Relaxed structures from a DFT study of these cases:
- interstitial P in Mo3Si (Pm-3n)
- P on Si's site in Mo3Si (Pm-3n)
- P on Mo's site in Mo3Si (Pm-3n)

They can include metastable forms and reference structures, such as a clean host or a free molecule. Learned potentials proposed many of the starting structures, and made any amorphous part.

A periodic cell (Mo161PSi54), relaxed in r2SCAN:
216
Lattice="14.6531 0 0 0 14.6531 0 0 0 14.6531" pbc="T T T"
Si 0.027 0.004 0.026
Si 4.857 0.004 0.026
Mo 6.108 2.441 0.003
Mo 13.429 2.441 0.003
Mo 6.106 7.329 -0.001
Mo 13.432 7.329 -0.001
Si 0 9.776 0.001
Si 4.884 9.776 0.001
Si 9.769 9.77 0
Mo 1.217 12.219 0.021
Mo 3.667 12.219 0.021
Mo 6.106 12.214 0
Mo 8.547 12.212 0.001
Mo 10.99 12.212 0.001
Mo 13.431 12.214 0
Mo 7.337 0.002 1.217
Mo 12.201 0.002 1.217
Mo 2.442 4.929 1.205
Mo 7.329 4.886 1.219
Mo 12.209 4.886 1.219
Mo 2.442 9.784 1.227
Mo 7.327 9.769 1.221
Mo 12.211 9.769 1.221
Mo 2.442 14.626 1.391
Mo 9.769 1.222 2.44
Si 7.327 2.443 2.44
Si 12.21 2.443 2.44
Si 2.442 2.58 2.363
Mo 4.896 3.675 2.438
Mo 9.769 3.663 2.44
Mo 14.641 3.675 2.438
Mo 0 6.111 2.438
Mo 4.884 6.111 2.438
Mo 9.769 6.106 2.441
Si 2.442 7.347 2.442
Si 7.328 7.326 2.442
Si 12.21 7.326 2.442
Mo 4.888 8.546 2.442
Mo 9.769 8.546 2.441
Mo 14.649 8.546 2.442
Mo 9.769 10.989 2.443
Si 7.33 12.207 2.443
Si 12.208 12.207 2.443
Mo 4.917 13.415 2.441
Mo 9.769 13.432 2.442
Mo 14.62 13.415 2.441
Mo 4.887 1.219 2.454
Mo 14.65 1.219 2.454
Mo 4.888 10.98 2.45
Mo 14.65 10.98 2.45
Si 2.442 12.242 2.491
P 2.442 0.565 3.66
Mo 2.442 4.913 3.666
Mo 7.329 4.886 3.663
Mo 12.208 4.886 3.663
Mo 2.442 9.761 3.673
Mo 7.331 9.765 3.664
Mo 12.206 9.765 3.664
Mo 7.336 14.65 3.657
Mo 12.202 14.65 3.657
Mo 6.115 2.444 4.874
Mo 8.551 2.44 4.885
Mo 10.986 2.44 4.885
Mo 13.422 2.444 4.874
Mo 1.207 2.475 4.872
Mo 3.677 2.475 4.872
Si 4.89 4.889 4.883
Si 9.769 4.882 4.884
Si 14.648 4.889 4.883
Mo 1.22 7.326 4.887
Mo 3.664 7.326 4.887
Mo 6.107 7.326 4.885
Mo 8.549 7.326 4.886
Mo 10.988 7.326 4.886
Mo 13.43 7.326 4.885
Si 4.889 9.762 4.888
Si 9.769 9.767 4.885
Si 14.649 9.762 4.888
Mo 1.218 12.169 4.902
Mo 3.667 12.169 4.902
Mo 6.114 12.2 4.885
Mo 8.55 12.208 4.886
Mo 10.988 12.208 4.886
Mo 13.424 12.2 4.885
Si 4.891 14.618 4.879
Si 9.769 14.65 4.886
Si 14.647 14.618 4.879
Mo 2.442 14.636 5.937
Mo 2.442 4.896 6.107
Mo 7.327 4.882 6.104
Mo 12.21 4.882 6.104
Mo 2.442 9.749 6.114
Mo 7.329 9.765 6.108
Mo 12.208 9.765 6.108
Mo 7.326 14.65 6.105
Mo 12.211 14.65 6.105
Mo 0.004 1.22 7.309
Mo 4.881 1.22 7.309
Mo 9.769 1.22 7.326
Si 2.442 2.409 7.296
Si 7.324 2.439 7.324
Si 12.213 2.439 7.324
Mo 0 3.663 7.325
Mo 4.884 3.663 7.325
Mo 9.769 3.661 7.326
Mo -0.001 6.103 7.328
Mo 4.885 6.103 7.328
Mo 9.769 6.104 7.327
Si 2.442 7.323 7.333
Si 7.327 7.324 7.327
Si 12.211 7.324 7.327
Mo 0 8.545 7.329
Mo 4.884 8.545 7.329
Mo 9.769 8.546 7.329
Mo 0 10.983 7.333
Mo 4.884 10.983 7.333
Mo 9.769 10.988 7.327
Si 2.442 12.229 7.312
Si 7.325 12.208 7.329
Si 12.212 12.208 7.329
Mo 0.001 13.422 7.321
Mo 4.883 13.422 7.321
Mo 9.769 13.431 7.329
Mo 7.324 -0.001 8.546
Mo 12.214 -0.001 8.546
Mo 2.442 4.875 8.545
Mo 7.328 4.883 8.547
Mo 12.209 4.883 8.547
Mo 7.328 9.766 8.549
Mo 12.21 9.766 8.549
Mo 2.442 14.647 8.505
Mo 2.442 9.772 8.553
Si 0.015 0 9.762
Si 4.869 0 9.762
Si 9.769 0 9.769
Mo 1.223 2.44 9.758
Mo 3.661 2.44 9.758
Mo 6.103 2.437 9.765
Mo 8.546 2.441 9.767
Mo 10.991 2.441 9.767
Mo 13.434 2.437 9.765
Si -0.001 4.883 9.768
Si 4.886 4.883 9.768
Si 9.769 4.882 9.769
Mo 1.221 7.326 9.771
Mo 3.663 7.326 9.771
Mo 6.105 7.326 9.769
Mo 8.548 7.326 9.77
Mo 10.989 7.326 9.77
Mo 13.432 7.326 9.769
Si 0 9.769 9.773
Si 4.885 9.769 9.773
Si 9.769 9.769 9.77
Mo 1.223 12.212 9.767
Mo 3.661 12.212 9.767
Mo 6.103 12.213 9.771
Mo 8.546 12.211 9.769
Mo 10.991 12.211 9.769
Mo 13.434 12.213 9.771
Mo 2.442 0 10.99
Mo 7.324 0 10.989
Mo 12.214 0 10.989
Mo 2.442 4.883 10.984
Mo 7.327 4.883 10.989
Mo 12.211 4.883 10.989
Mo 2.442 9.772 10.994
Mo 7.326 9.769 10.991
Mo 12.211 9.769 10.991
Mo 0.001 1.22 12.214
Mo 4.883 1.22 12.214
Mo 9.769 1.221 12.21
Si 2.442 2.427 12.205
Si 7.325 2.443 12.21
Si 12.213 2.443 12.21
Mo 0.002 3.662 12.209
Mo 4.882 3.662 12.209
Mo 9.769 3.663 12.21
Mo 0 6.105 12.21
Mo 4.884 6.105 12.21
Mo 9.769 6.106 12.21
Si 2.442 7.331 12.21
Si 7.326 7.327 12.21
Si 12.212 7.327 12.21
Mo 9.769 8.548 12.211
Mo 0 8.55 12.212
Mo 4.884 8.55 12.212
Mo 0.004 10.994 12.214
Mo 4.88 10.994 12.214
Mo 9.769 10.99 12.212
Si 2.442 12.23 12.223
Si 7.326 12.211 12.211
Si 12.212 12.211 12.211
Mo 0.003 13.436 12.219
Mo 4.882 13.436 12.219
Mo 9.769 13.433 12.21
Mo 7.319 0.001 13.43
Mo 12.218 0.001 13.43
Mo 2.442 4.889 13.423
Mo 7.326 4.886 13.431
Mo 12.211 4.886 13.431
Mo 2.442 9.777 13.436
Mo 7.327 9.77 13.433
Mo 12.21 9.77 13.433
Mo 2.442 0.003 13.484
Si 9.769 0 14.648
Mo 1.218 2.446 14.649
Mo 3.667 2.446 14.649
Si -0.001 4.888 14.649
Si 4.885 4.888 14.649
Mo 1.22 7.337 14.649
Mo 3.664 7.337 14.649
Mo 8.547 2.442 14.651
Mo 10.99 2.442 14.651
Si 9.769 4.884 14.651
Mo 8.548 7.327 14.651
Mo 10.99 7.327 14.651
